Relaxed point defects in CaSn4Te5 (R-3m)

Each is one defect in a periodic cell, named by the atoms that it adds and removes. Nearby atoms may have rearranged, and its site needn't be the most stable one. Unless it was free, the lattice is the bulk crystal's, which may come from another functional.

One Te vacancy (Ca7Sn28Te34, charge +2), relaxed in r2SCAN:
69
Lattice="-9.0299 -7.8201 0 2.2575 -11.7302 0 0 -2.6067 18.476" pbc="T T T"
Ca -6.76 -11.722 0.007
Ca -2.256 -11.731 -0.002
Ca -4.506 -7.831 0.001
Ca -0.006 -7.811 0.001
Te -6.746 -14.353 1.855
Te -2.266 -14.35 1.853
Te -4.511 -10.438 1.865
Te -0.002 -10.423 1.854
Te -6.778 -6.554 1.855
Te -2.258 -6.521 1.851
Te -0.004 -2.606 1.854
Sn -6.776 -9.057 3.643
Sn -4.549 -13.106 3.659
Sn 0.05 -13.054 3.723
Sn -2.175 -9.141 3.651
Sn -4.488 -5.17 3.737
Sn -0.03 -5.235 3.736
Sn -6.755 -16.943 3.767
Te -6.771 -19.571 5.547
Te -4.504 -15.642 5.544
Te -0.018 -7.822 5.531
Te -6.778 -11.823 5.624
Te -2.196 -11.692 5.608
Te -4.576 -7.793 5.611
Te -2.254 -3.916 5.56
Sn -4.42 -18.319 7.306
Sn -6.764 -14.226 7.333
Sn -0.095 -10.485 7.295
Sn -2.251 -14.384 7.425
Sn -2.219 -6.498 7.414
Sn -0.01 -2.593 7.413
Sn -4.504 -10.437 7.466
Te -4.495 -13.024 9.235
Te -0.012 -13.046 9.231
Te -6.763 -9.146 9.239
Te -2.281 -9.127 9.242
Te -4.481 -5.215 9.226
Te 0.004 -5.188 9.235
Sn -2.256 -11.69 11.047
Sn -2.263 -3.906 11.003
Sn -6.775 -19.66 11.136
Sn -6.752 -11.747 11.062
Sn -4.536 -7.844 11.056
Sn -4.407 -15.591 11.169
Sn -0.092 -7.753 11.165
Te 0.013 -2.513 12.848
Te -4.489 -18.248 12.937
Te -2.311 -14.377 12.866
Te -6.765 -14.316 12.921
Te -4.512 -10.42 12.915
Te -0.003 -10.425 12.925
Te -2.184 -6.55 12.862
Sn -6.779 -16.951 14.699
Sn -4.561 -13.013 14.746
Sn -2.276 -9.168 14.739
Sn -6.738 -9.105 14.737
Sn -2.327 -16.93 14.817
Sn 0.043 -12.968 14.819
Sn 0.013 -5.285 14.826
Te -6.791 -19.536 16.613
Te -4.501 -15.647 16.613
Te 0.002 -15.63 16.612
Te -6.762 -11.73 16.62
Te -2.239 -11.722 16.615
Te -4.505 -7.814 16.618
Te 0.02 -7.787 16.616
Ca -4.501 -18.258 18.469
Ca -2.255 -6.509 18.466
Ca -0.003 -2.618 18.463

One Te vacancy (Ca7Sn28Te34, charge -2), relaxed in r2SCAN:
69
Lattice="-9.0299 -7.8201 0 2.2575 -11.7302 0 0 -2.6067 18.476" pbc="T T T"
Ca -4.517 -15.742 0.023
Ca -6.768 -11.787 0.019
Ca -2.241 -11.828 0.023
Ca -4.53 -7.883 0.033
Ca -0.012 -7.92 0.028
Ca -2.27 -3.991 0.023
Ca -0.018 -0.067 0.045
Te -2.282 -14.467 1.836
Te -6.785 -14.483 1.915
Te -4.482 -10.552 1.86
Te -0.033 -10.511 1.884
Te -6.805 -6.618 1.852
Te -2.262 -6.611 1.878
Te -0.014 -2.741 1.896
Sn -2.255 -9.186 3.712
Sn -4.426 -5.172 3.739
Sn -4.547 -12.962 3.835
Sn 0.038 -5.144 3.837
Sn -6.674 -16.842 3.929
Sn 0.083 -13.026 3.888
Sn -6.859 -9.079 3.912
Sn -6.786 -19.422 5.442
Te -4.536 -15.682 5.591
Te -6.79 -11.755 5.605
Te -2.264 -11.784 5.606
Te -4.525 -7.889 5.608
Te 0.032 -7.896 5.592
Te -2.266 -3.971 5.578
Sn -4.655 -18.307 7.257
Sn 0.174 -10.474 7.269
Sn -4.524 -10.36 7.448
Sn -2.242 -6.442 7.449
Sn -6.779 -14.289 7.469
Sn -2.16 -14.292 7.493
Te -6.78 -16.98 9.281
Te -4.508 -13.094 9.271
Te 0.034 -13.103 9.251
Te -6.77 -9.161 9.259
Te -2.266 -9.173 9.258
Te -4.492 -5.265 9.261
Te 0.005 -5.264 9.268
Sn -2.133 -11.763 11.006
Sn -4.561 -7.92 10.984
Sn -0.022 -7.749 11.014
Sn -2.311 -3.923 11.036
Sn -6.751 -19.552 11.091
Sn -4.516 -15.632 11.095
Sn -6.789 -11.675 11.065
Te -4.524 -18.306 12.943
Te -6.771 -14.393 12.934
Te -2.26 -14.386 12.946
Te 0.009 -2.66 12.941
Te -4.517 -10.489 12.951
Te 0.003 -10.514 12.96
Te -2.25 -6.546 12.968
Sn -6.771 -16.98 14.741
Sn -2.24 -16.987 14.736
Sn -4.558 -13.07 14.746
Sn -6.767 -9.18 14.731
Sn -2.27 -9.147 14.734
Sn -0.037 -5.264 14.726
Sn -0.006 -13.04 14.761
Te -2.264 -11.795 16.647
Te -4.514 -7.893 16.642
Te -6.788 -19.623 16.653
Te -4.529 -15.715 16.669
Te 0.012 -15.728 16.654
Te -6.772 -11.783 16.679
Te 0.016 -7.902 16.675

One Te vacancy (Ca7Sn28Te34, charge -1, atomic moments summing to 0.6 μB), relaxed in r2SCAN:
69
Lattice="-9.0299 -7.8201 0 2.2575 -11.7302 0 0 -2.6067 18.476" pbc="T T T"
Ca -4.513 -15.743 0.028
Ca -6.769 -11.798 0.021
Ca -2.257 -11.821 0.026
Ca -4.532 -7.877 0.034
Ca -0.015 -7.929 0.026
Ca -2.273 -3.993 0.023
Ca -0.026 -0.061 0.041
Te -6.79 -14.498 1.915
Te -2.274 -14.443 1.85
Te -4.524 -10.528 1.896
Te -0.046 -10.525 1.877
Te -6.813 -6.626 1.864
Te -2.263 -6.61 1.875
Te -0.017 -2.724 1.916
Sn -2.25 -9.162 3.734
Sn -4.42 -5.185 3.741
Sn 0.077 -13.043 3.834
Sn -6.85 -9.129 3.841
Sn -6.666 -16.823 3.917
Sn -4.54 -12.965 3.856
Sn 0.024 -5.157 3.858
Sn -6.795 -19.39 5.449
Te -4.532 -15.684 5.593
Te -6.797 -11.754 5.607
Te -2.272 -11.79 5.6
Te -4.53 -7.889 5.598
Te 0.03 -7.891 5.604
Te -2.268 -3.974 5.577
Sn -4.649 -18.27 7.313
Sn -4.512 -10.364 7.422
Sn 0.158 -10.425 7.363
Sn -2.243 -6.44 7.442
Sn -6.775 -14.276 7.47
Sn -2.165 -14.272 7.486
Te 0.042 -13.099 9.23
Te -2.244 -9.199 9.236
Te -6.778 -17.005 9.257
Te -4.513 -13.1 9.27
Te -6.753 -9.164 9.266
Te -4.498 -5.271 9.252
Te 0.003 -5.268 9.266
Sn -2.133 -11.773 11.016
Sn -4.569 -7.907 10.979
Sn -0.018 -7.719 11.036
Sn -2.288 -3.919 11.039
Sn -6.749 -19.574 11.099
Sn -4.495 -15.61 11.125
Sn -6.774 -11.672 11.063
Te -4.517 -18.322 12.935
Te -6.768 -14.398 12.925
Te -2.274 -14.402 12.932
Te -4.503 -10.482 12.925
Te 0.006 -10.525 12.947
Te -2.235 -6.562 12.943
Te 0.003 -2.672 12.936
Sn -6.773 -16.974 14.735
Sn -2.233 -16.986 14.747
Sn -6.775 -9.179 14.73
Sn -2.264 -9.153 14.728
Sn -0.036 -5.261 14.745
Sn -4.56 -13.057 14.755
Sn 0.005 -13.036 14.759
Te -6.783 -19.629 16.64
Te -2.277 -11.801 16.641
Te -4.52 -7.894 16.628
Te -4.525 -15.724 16.653
Te 0.006 -15.738 16.652
Te -6.777 -11.793 16.687
Te 0.016 -7.904 16.677

One Te vacancy (Ca7Sn28Te34, charge -3, atomic moments summing to 0.6 μB), relaxed in r2SCAN:
69
Lattice="-9.0299 -7.8201 0 2.2575 -11.7302 0 0 -2.6067 18.476" pbc="T T T"
Ca -4.534 -15.711 0.042
Ca -6.765 -11.766 0.036
Ca -2.235 -11.804 0.039
Ca -4.525 -7.876 0.036
Ca 0.001 -7.872 0.041
Ca -2.27 -3.972 0.03
Ca -0.016 -0.057 0.035
Te -2.279 -14.453 1.839
Te -6.782 -14.372 1.881
Te -4.464 -10.511 1.857
Te -0.009 -10.482 1.888
Te -6.814 -6.61 1.854
Te -2.265 -6.591 1.88
Te -0.018 -2.69 1.888
Sn -2.268 -9.178 3.729
Sn -4.577 -13.012 3.793
Sn -4.429 -5.151 3.77
Sn 0.083 -5.21 3.788
Sn -6.695 -17.1 3.927
Sn 0.125 -13.021 3.909
Sn -6.878 -9.097 3.907
Sn -6.775 -19.587 5.576
Te -4.528 -15.678 5.596
Te -6.781 -11.767 5.595
Te -2.265 -11.776 5.605
Te -4.519 -7.884 5.61
Te 0.011 -7.867 5.594
Te -2.273 -3.967 5.581
Sn -4.674 -18.353 7.272
Sn 0.164 -10.53 7.272
Sn -2.186 -14.36 7.435
Sn -6.779 -14.306 7.416
Sn -4.497 -10.391 7.416
Sn -2.222 -6.488 7.409
Te -6.778 -16.974 9.28
Te -4.511 -13.082 9.27
Te 0.018 -13.086 9.261
Te -6.763 -9.158 9.265
Te -2.274 -9.156 9.264
Te 0.004 -5.259 9.271
Te -4.484 -5.241 9.275
Sn -2.145 -11.767 11
Sn -4.559 -7.917 10.978
Sn -0.021 -7.751 11.008
Sn -2.309 -3.938 11.022
Sn -6.769 -19.569 11.066
Sn -4.51 -15.654 11.066
Sn -6.79 -11.698 11.051
Te -4.526 -18.288 12.949
Te -6.764 -14.375 12.945
Te 0.013 -2.648 12.948
Te -2.263 -14.374 12.953
Te -4.529 -10.46 12.96
Te 0.005 -10.496 12.968
Te -2.243 -6.533 12.977
Sn -6.77 -16.983 14.739
Sn -2.258 -16.982 14.742
Sn -4.549 -13.071 14.733
Sn -6.773 -9.181 14.726
Sn -2.273 -9.142 14.738
Sn -0.035 -5.258 14.726
Sn -0.007 -13.036 14.754
Te -6.792 -19.596 16.667
Te -4.517 -15.686 16.673
Te 0.008 -15.707 16.662
Te -6.767 -11.764 16.674
Te -2.247 -11.774 16.662
Te -4.525 -7.873 16.66
Te 0.005 -7.866 16.671

One Ca vacancy (Ca6Sn28Te35, charge -2), relaxed in r2SCAN:
69
Lattice="-9.0299 -7.8201 0 2.2575 -11.7302 0 0 -2.6067 18.476" pbc="T T T"
Ca -6.782 -11.703 0.001
Ca -2.239 -11.732 0.003
Ca -2.243 -3.895 0.001
Te -2.263 -14.353 1.839
Te -6.781 -14.346 1.836
Te -4.517 -10.432 1.835
Te -2.257 -6.53 1.831
Te -0.022 -10.426 1.875
Te -6.745 -6.507 1.881
Te -0.002 -2.651 1.891
Sn -4.599 -5.279 3.645
Sn -6.766 -16.969 3.702
Sn 0.042 -13.02 3.699
Sn -2.134 -9.171 3.651
Sn -6.773 -9.103 3.702
Sn 0.017 -5.101 3.658
Sn -4.499 -13.038 3.758
Te -6.772 -19.563 5.549
Te -4.52 -15.64 5.548
Te -6.767 -11.734 5.552
Te -2.265 -11.741 5.558
Te 0 -7.871 5.583
Te -4.539 -7.818 5.572
Te -2.23 -3.897 5.584
Sn -4.479 -18.276 7.39
Sn -6.767 -14.342 7.383
Sn -2.222 -14.339 7.387
Sn -4.502 -10.415 7.382
Sn 0.011 -10.383 7.401
Sn -2.258 -6.525 7.369
Sn -0.037 -2.633 7.391
Te -6.781 -16.926 9.24
Te -2.259 -16.94 9.235
Te -0.01 -13.058 9.232
Te -4.52 -13.027 9.237
Te -6.761 -9.093 9.238
Te -2.255 -9.124 9.235
Te 0.008 -5.222 9.228
Sn -6.735 -19.518 11.079
Sn -4.517 -15.627 11.102
Sn -6.785 -11.769 11.07
Sn -2.271 -11.739 11.089
Sn -4.552 -7.812 11.085
Sn -0.006 -7.81 11.087
Sn -2.295 -3.877 11.082
Te -4.546 -18.254 12.884
Te -6.773 -14.282 12.886
Te -2.235 -14.334 12.897
Te -4.506 -10.411 12.911
Te -0.006 -10.419 12.918
Te -2.253 -6.514 12.922
Te 0.001 -2.59 12.922
Sn -2.275 -9.114 14.712
Sn -6.79 -17.052 14.808
Sn -2.174 -16.874 14.822
Sn -4.641 -12.981 14.817
Sn -0.002 -13.05 14.765
Sn -6.816 -9.132 14.766
Sn -0.007 -5.184 14.767
Te -6.77 -19.502 16.581
Te -4.519 -15.622 16.642
Te -0.028 -15.644 16.593
Te -6.752 -11.723 16.596
Te -2.257 -11.719 16.638
Te -4.514 -7.798 16.633
Te 0.009 -7.806 16.636
Ca -4.531 -18.258 18.473
Ca -4.535 -10.418 18.472
Ca 0.007 -10.448 18.473

One Sn vacancy (Ca7Sn27Te35, charge -2), relaxed in r2SCAN:
69
Lattice="-9.0299 -7.8201 0 2.2575 -11.7302 0 0 -2.6067 18.476" pbc="T T T"
Ca -9.014 -7.813 0.001
Ca 0.001 -7.831 0
Te -6.777 -14.342 1.842
Te -2.244 -14.342 1.838
Te -4.524 -10.439 1.836
Te -0.005 -10.446 1.834
Te -6.773 -6.507 1.838
Te -2.263 -6.526 1.834
Te 0.009 -2.623 1.83
Sn -6.759 -9.154 3.742
Sn -4.504 -5.22 3.75
Sn -6.725 -16.941 3.764
Sn -4.497 -13.041 3.769
Sn -0.005 -13.017 3.754
Sn -2.224 -9.13 3.762
Sn 0.021 -5.202 3.752
Te -4.535 -15.667 5.541
Te -6.776 -11.708 5.534
Te -2.238 -11.741 5.547
Te -6.776 -19.552 5.562
Te -4.506 -7.824 5.557
Te -0.005 -7.832 5.558
Te -2.252 -3.916 5.559
Sn -4.506 -18.263 7.437
Sn 0.011 -10.447 7.436
Sn -2.249 -6.529 7.414
Sn 0.032 -2.601 7.432
Sn -6.738 -14.46 7.48
Sn -2.159 -14.273 7.477
Sn -4.622 -10.396 7.488
Te -6.77 -16.941 9.229
Te -4.517 -13.03 9.249
Te -0.008 -13.034 9.228
Te -6.782 -9.114 9.237
Te -2.256 -9.115 9.236
Te -4.517 -5.216 9.24
Te 0.006 -5.211 9.232
Sn -4.57 -15.676 11.086
Sn -2.236 -11.764 11.08
Sn -6.793 -11.701 11.095
Sn 0 -7.865 11.081
Sn -4.557 -7.79 11.082
Sn -2.211 -3.887 11.087
Te -4.503 -18.237 12.91
Te -6.768 -14.328 12.9
Te -2.252 -14.322 12.896
Te -4.512 -10.425 12.896
Te 0.022 -10.426 12.901
Te -2.25 -6.515 12.889
Te -0.003 -2.608 12.909
Sn -6.819 -16.965 14.713
Sn -2.359 -17.023 14.682
Sn -4.524 -13.034 14.734
Sn -0.006 -13.046 14.717
Sn -2.138 -9.16 14.672
Sn -6.773 -9.107 14.709
Sn -0.05 -5.092 14.673
Te -6.755 -19.535 16.613
Te -4.508 -15.617 16.615
Te 0.039 -15.595 16.641
Te -6.758 -11.713 16.611
Te -2.259 -11.727 16.622
Te 0.004 -7.857 16.64
Te -4.546 -7.799 16.626
Ca -4.511 -18.233 18.474
Ca -6.776 -14.344 18.461
Ca -2.251 -14.337 18.47
Ca -4.518 -10.418 18.468
Ca -2.253 -6.517 18.451

One interstitial Te atom (Ca7Sn28Te36, charge -2), loosely relaxed in r2SCAN:
71
Lattice="-9.0299 -7.8201 0 2.2575 -11.7302 0 0 -2.6067 18.476" pbc="T T T"
Ca -6.8 -11.745 0.041
Ca -2.29 -11.699 0.022
Ca -4.658 -7.974 0.013
Ca -0.096 -7.859 0.015
Te -2.762 -14.191 1.801
Te -6.95 -14.343 1.884
Te 0.021 -10.496 1.891
Te -2.421 -7.202 1.935
Te -6.707 -6.375 1.899
Te -4.515 -10.551 1.96
Te -8.384 -9.914 1.978
Te -1.977 -3.957 2.118
Sn 0.345 -13.129 3.549
Sn -4.234 -5.096 3.5
Sn -4.615 -13.065 3.712
Sn -6.731 -16.946 3.827
Sn -2.2 -9.353 3.794
Sn -6.513 -8.857 3.832
Sn 0.042 -5.222 3.884
Te -4.513 -15.672 5.646
Te 0.001 -7.905 5.632
Te -6.664 -19.53 5.664
Te -2.279 -11.941 5.678
Te -6.775 -11.598 5.656
Te -4.28 -7.786 5.764
Te -2.197 -3.932 5.855
Sn -4.445 -18.224 7.376
Sn -6.707 -14.306 7.372
Sn -0.014 -10.47 7.377
Sn -4.423 -10.4 7.364
Sn -2.236 -14.355 7.451
Sn -2.208 -6.485 7.497
Sn 0.059 -2.615 7.476
Te -6.79 -16.938 9.254
Te -4.545 -13.047 9.318
Te -0.015 -13.031 9.313
Te -2.223 -9.181 9.323
Te -6.75 -9.097 9.323
Te -4.492 -5.266 9.342
Te 0.049 -5.185 9.329
Sn -6.771 -19.528 11.015
Sn -4.551 -15.624 11.038
Sn -6.79 -11.691 11.041
Sn -4.506 -7.821 11.05
Sn 0.009 -7.808 11.048
Sn -2.278 -11.709 11.06
Sn -2.276 -3.9 11.053
Te -4.521 -18.248 12.949
Te -2.298 -14.384 12.945
Te -6.799 -14.317 12.915
Te -4.531 -10.43 12.944
Te -0.032 -10.377 12.92
Te -2.288 -6.516 12.947
Te -0.082 -2.608 12.907
Sn -2.346 -16.92 14.64
Sn -6.797 -16.881 14.707
Sn -4.56 -13.027 14.727
Sn -0.072 -12.987 14.689
Sn -6.886 -9.168 14.674
Sn -2.32 -9.158 14.687
Sn -0.036 -5.193 14.679
Te -6.869 -19.495 16.582
Te -4.566 -15.599 16.623
Te 0.042 -15.417 16.649
Te -6.833 -11.771 16.583
Te -2.321 -11.74 16.604
Te -4.783 -8.013 16.623
Te 0.005 -7.832 16.666
Ca -2.519 -6.447 17.739
Ca -4.695 -18.221 18.427
Ca -6.694 -22.009 18.465

One interstitial Te atom (Ca7Sn28Te36, charge -1, atomic moments summing to 0.5 μB), loosely relaxed in r2SCAN:
71
Lattice="-9.0299 -7.8201 0 2.2575 -11.7302 0 0 -2.6067 18.476" pbc="T T T"
Ca -4.662 -7.945 0.009
Ca -0.065 -7.83 0
Te -8.154 -9.839 1.514
Te -2.548 -14.257 1.82
Te -2.397 -6.88 1.837
Te -6.9 -14.331 1.893
Te -4.413 -10.532 1.914
Te 0.03 -10.481 1.888
Te -6.693 -6.373 1.924
Te -1.408 -3.52 2.369
Sn -4.255 -5.054 3.585
Sn -4.594 -13.066 3.714
Sn -2.255 -9.216 3.72
Sn -6.723 -16.983 3.798
Sn -6.629 -8.999 3.81
Sn -0.082 -12.924 3.909
Sn 0.031 -5.411 4.026
Te -6.751 -19.611 5.578
Te -4.499 -15.676 5.607
Te -6.857 -11.696 5.568
Te -2.405 -11.799 5.711
Te 0.006 -8.048 5.729
Te -4.386 -7.739 5.669
Te -2.275 -3.938 5.888
Sn -4.47 -18.224 7.372
Sn -6.734 -14.36 7.394
Sn -4.516 -10.332 7.427
Sn -2.289 -14.349 7.471
Sn -0.029 -10.505 7.461
Sn -2.26 -6.531 7.499
Sn 0.005 -2.65 7.48
Te -6.787 -16.964 9.25
Te -0.026 -13.098 9.334
Te -4.569 -13.02 9.299
Te -2.273 -9.193 9.303
Te -6.802 -9.091 9.297
Te -4.54 -5.268 9.294
Te 0.027 -5.239 9.306
Sn -6.803 -11.702 11.046
Sn -6.803 -19.545 11.071
Sn -4.568 -15.626 11.065
Sn -2.294 -11.744 11.08
Sn -4.541 -7.807 11.08
Sn 0.007 -7.817 11.069
Sn -2.288 -3.933 11.079
Te -4.543 -18.23 12.907
Te -2.283 -14.379 12.925
Te -6.799 -14.3 12.885
Te -4.537 -10.426 12.918
Te -0.035 -10.434 12.939
Te -2.274 -6.567 12.917
Te -0.089 -2.623 12.909
Sn -6.853 -9.185 14.646
Sn -2.295 -16.966 14.666
Sn -6.804 -16.884 14.672
Sn -4.541 -13.001 14.699
Sn -0.08 -13.026 14.695
Sn -2.305 -9.153 14.717
Sn -0.054 -5.21 14.715
Te -6.833 -19.409 16.546
Te -6.8 -11.729 16.47
Te -4.464 -15.658 16.567
Te 0.008 -15.625 16.646
Te -2.311 -11.741 16.62
Te -4.718 -7.95 16.577
Te -0.023 -7.811 16.646
Ca -2.51 -6.623 18.156
Ca -6.771 -21.905 18.307
Ca -6.653 -14.452 18.374
Ca -4.617 -18.226 18.464
Ca -2.235 -14.336 18.468

One interstitial Ca atom (Ca8Sn28Te35, charge +2), relaxed in r2SCAN:
71
Lattice="-9.0299 -7.8201 0 2.2575 -11.7302 0 0 -2.6067 18.476" pbc="T T T"
Ca -4.516 -7.823 0.002
Te -6.75 -14.362 1.831
Te -2.267 -14.355 1.838
Te -4.52 -10.439 1.842
Te -0.011 -10.377 1.81
Te -6.818 -6.542 1.803
Te -2.257 -6.53 1.833
Te 0.014 -2.607 1.843
Sn -6.758 -16.94 3.542
Sn -4.456 -13.041 3.646
Sn -6.794 -9.167 3.633
Sn -2.251 -9.066 3.629
Sn 0.022 -13.042 3.715
Sn -4.52 -5.205 3.712
Sn -0.012 -5.206 3.729
Te -2.287 -3.901 5.297
Te -6.772 -19.559 5.526
Te -4.528 -15.636 5.519
Te -6.76 -11.708 5.534
Te -2.292 -11.736 5.539
Te -0.013 -7.824 5.515
Te -4.503 -7.851 5.551
Sn -2.592 -14.149 7.233
Sn -8.665 -10.184 7.248
Sn -2.257 -6.944 7.235
Sn -4.493 -18.212 7.422
Sn -6.818 -14.354 7.425
Sn -4.515 -10.437 7.416
Sn 0.031 -10.449 7.411
Ca -2.221 -3.938 8.317
Te -6.781 -16.948 9.236
Te -4.519 -13.029 9.223
Te -6.756 -9.109 9.224
Te -2.249 -9.14 9.212
Te -2.45 -17.057 9.332
Te -0.001 -12.805 9.31
Te 0.225 -5.333 9.384
Sn -6.81 -19.536 11.112
Sn -4.548 -15.679 11.101
Sn -2.258 -11.791 11.141
Sn -6.793 -11.717 11.147
Sn -4.49 -7.774 11.143
Sn 0.03 -7.831 11.119
Sn -2.26 -3.914 11.533
Te -4.491 -18.226 12.94
Te -6.791 -14.32 12.944
Te 0.001 -2.61 12.949
Te -2.259 -14.341 12.958
Te 0.006 -10.467 12.956
Te -4.498 -10.418 12.988
Te -2.251 -6.498 12.955
Sn -6.783 -16.946 14.745
Sn -2.31 -16.967 14.815
Sn -4.595 -12.999 14.79
Sn 0 -13.002 14.808
Sn -2.279 -9.22 14.787
Sn -6.725 -9.086 14.792
Sn 0.014 -5.239 14.817
Te -6.765 -19.542 16.599
Te -4.512 -15.626 16.621
Te -0.001 -15.64 16.633
Te -6.769 -11.714 16.629
Te -2.258 -11.72 16.623
Te -4.511 -7.822 16.631
Te 0.007 -7.804 16.625
Ca -4.522 -18.25 18.458
Ca -2.257 -14.352 18.465
Ca -6.771 -14.346 18.462
Ca 2.226 -14.328 18.456
Ca 0.017 -10.406 18.451
Ca -2.244 -6.511 18.466

One interstitial Sn atom (Ca7Sn29Te35, charge +4), relaxed in r2SCAN:
71
Lattice="-9.0299 -7.8201 0 2.2575 -11.7302 0 0 -2.6067 18.476" pbc="T T T"
Ca -4.502 -7.817 -0.002
Ca 0.002 -0.014 0.001
Te -6.774 -14.376 1.838
Te -4.502 -10.458 1.845
Te -0.029 -10.46 1.843
Te -6.772 -6.538 1.847
Te 0.015 -2.624 1.838
Te -2.271 -14.388 1.852
Te -2.249 -6.549 1.854
Sn -6.856 -16.971 3.563
Sn -4.453 -13.019 3.6
Sn -6.792 -9.153 3.631
Sn -2.293 -9.035 3.632
Sn 0.017 -13.059 3.716
Sn -4.544 -5.24 3.727
Sn 0.063 -5.242 3.731
Te -2.244 -4.019 5.417
Te -6.781 -19.568 5.518
Te -4.58 -15.665 5.547
Te -2.276 -11.757 5.528
Te -6.729 -11.748 5.542
Te -4.55 -7.869 5.528
Te 0.028 -7.845 5.523
Sn -2.753 -14.086 7.175
Sn -8.674 -10.261 7.273
Sn -2.277 -6.868 7.262
Sn -4.553 -18.216 7.377
Sn -6.859 -14.309 7.393
Sn -4.497 -10.393 7.426
Sn 0.075 -10.442 7.397
Sn -2.555 -3.618 8.309
Te -6.75 -16.953 9.237
Te -4.543 -13.016 9.208
Te -2.239 -9.175 9.243
Te -0.062 -5.222 9.201
Te -6.731 -9.154 9.273
Te -4.614 -5.452 9.287
Te 0.24 -12.76 9.444
Sn -4.501 -15.63 11.11
Sn -2.253 -11.754 11.136
Sn -6.881 -11.681 11.138
Sn 0.02 -7.809 11.094
Sn -6.613 -19.418 11.192
Sn -4.419 -7.877 11.163
Sn -2.224 -3.92 11.518
Te -6.766 -14.352 12.917
Te -4.54 -10.484 12.91
Te 0.014 -10.396 12.909
Te -2.217 -6.538 12.943
Te -4.413 -18.188 12.961
Te -2.251 -14.344 12.964
Te 0.022 -2.581 12.953
Sn -6.784 -16.931 14.75
Sn -2.256 -16.91 14.822
Sn -4.589 -13.03 14.781
Sn -0.015 -12.968 14.797
Sn -2.26 -9.198 14.802
Sn -6.731 -9.075 14.832
Sn 0.035 -5.233 14.828
Te -6.773 -19.571 16.608
Te -4.521 -15.661 16.603
Te 0.022 -15.616 16.61
Te -6.747 -11.721 16.61
Te -2.255 -11.74 16.614
Te -4.506 -7.822 16.611
Te -0.005 -7.83 16.597
Ca -4.519 -18.269 18.461
Ca -6.778 -14.352 18.461
Ca -2.264 -14.383 18.455
Ca 0.002 -10.441 18.461
Ca -2.247 -6.517 18.464

One interstitial Sn atom (Ca7Sn29Te35, charge +2), relaxed in r2SCAN:
71
Lattice="-9.0299 -7.8201 0 2.2575 -11.7302 0 0 -2.6067 18.476" pbc="T T T"
Ca -4.519 -7.827 -0.002
Te -6.718 -14.371 1.821
Te -2.275 -14.36 1.828
Te -0.002 -10.37 1.814
Te -2.251 -6.55 1.826
Te -6.825 -6.548 1.803
Te 0.032 -2.611 1.822
Te -4.514 -10.442 1.854
Sn -6.771 -16.936 3.559
Sn -6.8 -9.159 3.634
Sn -4.447 -13.051 3.659
Sn 0.03 -13.048 3.692
Sn -2.261 -9.072 3.659
Sn -4.522 -5.224 3.691
Sn 0.007 -5.231 3.694
Te -2.249 -3.925 5.23
Te -6.797 -19.575 5.524
Te -4.487 -15.668 5.524
Te -2.264 -11.758 5.539
Te -6.762 -11.728 5.53
Te -0.001 -7.8 5.527
Te -4.507 -7.85 5.556
Sn -2.573 -14.17 7.243
Sn -8.699 -10.244 7.233
Sn -2.262 -6.871 7.245
Sn -4.535 -18.239 7.439
Sn -6.769 -14.36 7.426
Sn -4.516 -10.434 7.414
Sn 0.031 -10.415 7.407
Sn -2.267 -3.852 8.309
Te -6.782 -16.957 9.232
Te -4.495 -13.06 9.223
Te -6.774 -9.162 9.236
Te -2.283 -9.109 9.226
Te 0.264 -5.353 9.338
Te -2.498 -17.121 9.362
Te 0.038 -12.709 9.385
Sn -4.562 -15.672 11.111
Sn -2.25 -11.729 11.137
Sn 0.022 -7.821 11.116
Sn -6.782 -19.497 11.15
Sn -6.801 -11.723 11.168
Sn -4.538 -7.804 11.158
Sn -2.286 -3.896 11.478
Te -2.266 -14.326 12.94
Te -2.258 -6.5 12.913
Te -0.005 -2.615 12.933
Te -4.488 -18.214 12.977
Te -6.805 -14.321 12.966
Te 0.01 -10.452 12.977
Te -4.493 -10.436 13.011
Sn -2.301 -16.952 14.799
Sn -6.791 -16.93 14.762
Sn -4.607 -12.996 14.789
Sn -0.012 -12.994 14.809
Sn -2.283 -9.207 14.795
Sn -6.728 -9.084 14.791
Sn 0 -5.225 14.805
Te -6.767 -19.548 16.597
Te -4.495 -15.635 16.62
Te -0.011 -15.642 16.633
Te -6.771 -11.716 16.626
Te -2.25 -11.717 16.623
Te -4.509 -7.826 16.625
Te 0.006 -7.8 16.628
Ca -4.512 -18.261 18.446
Ca 0.026 -10.406 18.449
Ca -6.756 -14.348 18.454
Ca -2.255 -14.346 18.47
Ca 2.224 -14.334 18.452
Ca -2.248 -6.515 18.469
